Relaxed point defects in Ni13Tm15Co20 (F-43m)

Each is one defect in a periodic cell, named by the atoms that it adds and removes. Nearby atoms may have rearranged, and its site needn't be the most stable one. Unless it was free, the lattice is the bulk crystal's, which may come from another functional.

One Ni vacancy (Co20Ni12Tm15, net moment 23.5 μB), relaxed in r2SCAN:
47
Lattice="7.0404 0 -7.0404 -7.0404 -7.0404 0 0 7.0404 -7.0404" pbc="T T T"
Tm 3.52 3.52 -14.004
Tm 1.429 1.429 -12.652
Tm 5.611 5.611 -12.652
Co 4.426 2.614 -11.466
Co 2.614 4.426 -11.466
Ni 0.938 -0.938 -11.364
Ni -0.938 0.938 -11.364
Tm 3.52 0.077 -10.561
Tm 0.077 3.52 -10.561
Tm 6.964 3.52 -10.561
Tm 3.52 6.964 -10.561
Co -0.874 -0.874 -9.692
Co 0.874 0.874 -9.692
Co 2.614 2.614 -9.655
Co 4.426 4.426 -9.655
Tm 1.767 -1.767 -8.808
Tm -1.767 1.767 -8.808
Tm 5.611 1.429 -8.469
Tm 1.429 5.611 -8.469
Ni 0.938 -4.323 -7.979
Ni 4.323 -0.938 -7.979
Ni -4.323 0.938 -7.979
Ni -0.938 4.323 -7.979
Co -0.874 -2.652 -7.915
Co -2.652 -0.874 -7.915
Co 2.652 0.874 -7.915
Co 0.874 2.652 -7.915
Tm 3.52 3.52 -7.117
Tm 0 0 -7.04
Co 0.874 -2.652 -6.166
Co 2.652 -0.874 -6.166
Co -2.652 0.874 -6.166
Co -0.874 2.652 -6.166
Ni -0.938 -4.323 -6.102
Ni -4.323 -0.938 -6.102
Ni 4.323 0.938 -6.102
Ni 0.938 4.323 -6.102
Tm -1.767 -1.767 -5.273
Tm 1.767 1.767 -5.273
Co -2.66 -4.38 -4.38
Co -4.38 -2.66 -4.38
Co 0.874 -0.874 -4.389
Co -0.874 0.874 -4.389
Co -4.38 -4.38 -2.66
Co -2.66 -2.66 -2.66
Ni -0.938 -0.938 -2.717
Ni 0.938 0.938 -2.717
